Relaxed structures: F-43m BeSe(110) on I41/a CaWO4(001)

3 cells of BeSe(110) on 2 of CaWO4(001), with [001] along [100]; the film is strained by +1.3% and −4.5% in the plane and +0.3% along its normal. The learned potential PET-MAD placed the film on the substrate, for up to three pairs of terminations. DFT then relaxed up to 6 Å on each side of the interface, with the rest of the substrate held and the rest of the film rigid, and the same atoms of each slab alone.

The interface (30 Be, 14 Ca, 56 O, 30 Se and 14 W atoms), relaxed in r2SCAN+rVV10:
144
Lattice="5.2217 0 0 0 10.4434 0 0 0 50.4" pbc="T T F"
O 4.329 1.166 6.54
O 0.888 4.069 6.539
O 4.329 6.388 6.54
O 0.888 9.291 6.539
W 5.217 0.004 7.524
Ca 2.607 2.612 7.548
W 5.217 5.226 7.524
Ca 2.607 7.833 7.548
O 1.287 0.911 8.426
O 3.929 4.314 8.424
O 1.287 6.133 8.426
O 3.929 9.536 8.424
O 3.968 1.751 9.338
O 1.252 3.473 9.34
O 3.968 6.973 9.338
O 1.252 8.695 9.34
Ca 2.609 0.001 10.279
W 5.221 2.611 10.287
Ca 2.609 5.222 10.279
W 5.221 7.832 10.287
O 0.816 1.363 11.266
O 4.404 3.86 11.266
O 0.816 6.584 11.266
O 4.404 9.082 11.266
O 3.429 1.351 12.151
O 1.793 3.87 12.151
O 3.429 6.573 12.151
O 1.793 9.092 12.151
Ca 0 0 13.129
W 2.611 2.611 13.129
Ca 0 5.222 13.129
W 2.611 7.832 13.129
O 1.351 1.793 14.107
O 3.87 3.429 14.107
O 1.351 7.014 14.107
O 3.87 8.651 14.107
O 3.87 0.818 14.966
O 1.351 4.404 14.966
O 3.87 6.04 14.966
O 1.351 9.625 14.966
W 2.611 0 15.944
Ca 0 2.611 15.944
W 2.611 5.222 15.944
Ca 0 7.832 15.944
O 1.793 1.26 16.922
O 3.429 3.962 16.922
O 1.793 6.481 16.922
O 3.429 9.184 16.922
O 4.404 1.26 17.78
O 0.818 3.962 17.78
O 4.404 6.481 17.78
O 0.818 9.184 17.78
W 0 0 18.758
Ca 2.611 2.611 18.758
W 0 5.222 18.758
Ca 2.611 7.832 18.758
O 1.26 0.818 19.736
O 3.962 4.404 19.736
O 1.26 6.04 19.736
O 3.962 9.625 19.736
O 3.895 7.011 20.586
O 1.355 8.623 20.57
O 1.185 3.416 20.741
O 4.099 1.79 20.757
W 0.003 7.843 21.459
Ca 2.668 0.01 21.569
Ca 2.502 5.25 21.632
W 0.015 2.64 21.842
O 4.51 9.168 22.389
O 4.181 3.946 22.528
O 0.617 6.612 22.585
O 1.087 1.359 22.699
O 3.761 1.487 23.446
O 1.325 3.71 23.455
O 2.059 9.219 23.533
O 3.024 6.313 23.737
W 2.489 2.511 24.266
Ca 4.991 5.191 24.44
Ca 0.178 10.391 24.354
W 2.913 7.949 24.485
O 4.58 8.336 24.815
O 3.347 3.7 25.171
O 1.796 1.419 25.532
O 2.116 7.925 26.051
Be 1.329 1.31 27.168
Se 0.035 3.039 27.264
Se 5.133 6.44 27.268
Se 0.023 9.999 27.26
Be 1.269 8.175 27.36
Be 1.05 4.761 27.854
Se 2.661 1.278 29.02
Be 4.007 2.983 29.101
Se 2.639 8.25 29.131
Be 3.995 9.995 29.081
Se 2.687 4.747 29.197
Be 3.95 6.519 29.151
Be 1.398 1.267 30.9
Se 0.046 3 30.945
Se 0.04 9.985 30.931
Be 1.36 4.747 30.991
Se 0.047 6.503 30.95
Be 1.378 8.251 30.951
Se 2.658 1.274 32.768
Be 3.99 3.013 32.767
Se 2.658 4.755 32.768
Be 3.99 6.494 32.767
Se 2.658 8.236 32.768
Be 3.99 9.976 32.767
Be 1.379 1.273 34.595
Se 0.047 3.015 34.595
Be 1.379 4.754 34.595
Se 0.047 6.496 34.595
Be 1.379 8.235 34.595
Se 0.047 9.977 34.595
Se 2.658 1.274 36.422
Be 3.99 3.013 36.422
Se 2.658 4.755 36.422
Be 3.99 6.494 36.422
Se 2.658 8.236 36.422
Be 3.99 9.976 36.422
Be 1.379 1.273 38.25
Se 0.047 3.015 38.25
Be 1.379 4.754 38.25
Se 0.047 6.496 38.25
Be 1.379 8.235 38.25
Se 0.047 9.977 38.25
Se 2.649 1.273 40.076
Be 3.984 3.013 40.052
Se 2.649 4.754 40.076
Be 3.984 6.494 40.052
Se 2.649 8.235 40.076
Be 3.984 9.975 40.052
Be 1.39 1.271 41.95
Se 0.052 3.012 41.879
Be 1.39 4.752 41.95
Se 0.052 6.493 41.879
Be 1.39 8.233 41.95
Se 0.052 9.974 41.879
Be 3.618 3.008 43.268
Be 3.618 6.489 43.268
Be 3.618 9.971 43.268
Se 2.566 1.268 43.838
Se 2.566 4.749 43.838
Se 2.566 8.23 43.838

The strained slab of F-43m BeSe(110) alone (30 Be and 30 Se atoms), relaxed in r2SCAN+rVV10:
60
Lattice="5.2217 0 0 0 10.4434 0 0 0 30.24" pbc="T T F"
Se 5.219 2.993 6.778
Se 5.219 6.474 6.778
Se 5.219 9.955 6.778
Be 1.059 1.252 7.343
Be 1.059 4.734 7.343
Be 1.059 8.215 7.343
Se 2.699 1.253 8.743
Be 4.035 2.994 8.665
Se 2.699 4.734 8.743
Be 4.035 6.475 8.664
Se 2.699 8.215 8.743
Be 4.035 9.956 8.665
Se 0.071 2.994 10.545
Se 0.071 6.475 10.545
Se 0.071 9.956 10.545
Be 1.411 1.253 10.574
Be 1.411 4.734 10.574
Be 1.411 8.216 10.574
Se 2.694 1.254 12.38
Be 4.027 2.993 12.38
Se 2.694 4.735 12.38
Be 4.027 6.474 12.38
Se 2.694 8.217 12.38
Be 4.027 9.956 12.38
Be 1.416 1.253 14.207
Se 0.083 2.995 14.207
Be 1.416 4.734 14.207
Se 0.083 6.476 14.207
Be 1.416 8.215 14.207
Se 0.083 9.957 14.207
Se 2.694 1.254 16.035
Be 4.027 2.993 16.035
Se 2.694 4.735 16.035
Be 4.027 6.474 16.035
Se 2.694 8.217 16.035
Be 4.027 9.956 16.035
Be 1.416 1.253 17.862
Se 0.083 2.995 17.862
Be 1.416 4.734 17.862
Se 0.083 6.476 17.862
Be 1.416 8.215 17.862
Se 0.083 9.957 17.862
Se 2.685 1.253 19.689
Be 4.02 2.993 19.664
Se 2.685 4.734 19.689
Be 4.02 6.474 19.664
Se 2.685 8.215 19.689
Be 4.02 9.955 19.664
Se 0.088 2.992 21.491
Se 0.088 6.473 21.491
Se 0.088 9.954 21.491
Be 1.426 1.251 21.562
Be 1.426 4.732 21.562
Be 1.426 8.213 21.562
Be 3.654 2.989 22.88
Be 3.654 6.47 22.88
Be 3.654 9.951 22.88
Se 2.602 1.248 23.451
Se 2.602 4.729 23.451
Se 2.602 8.211 23.451
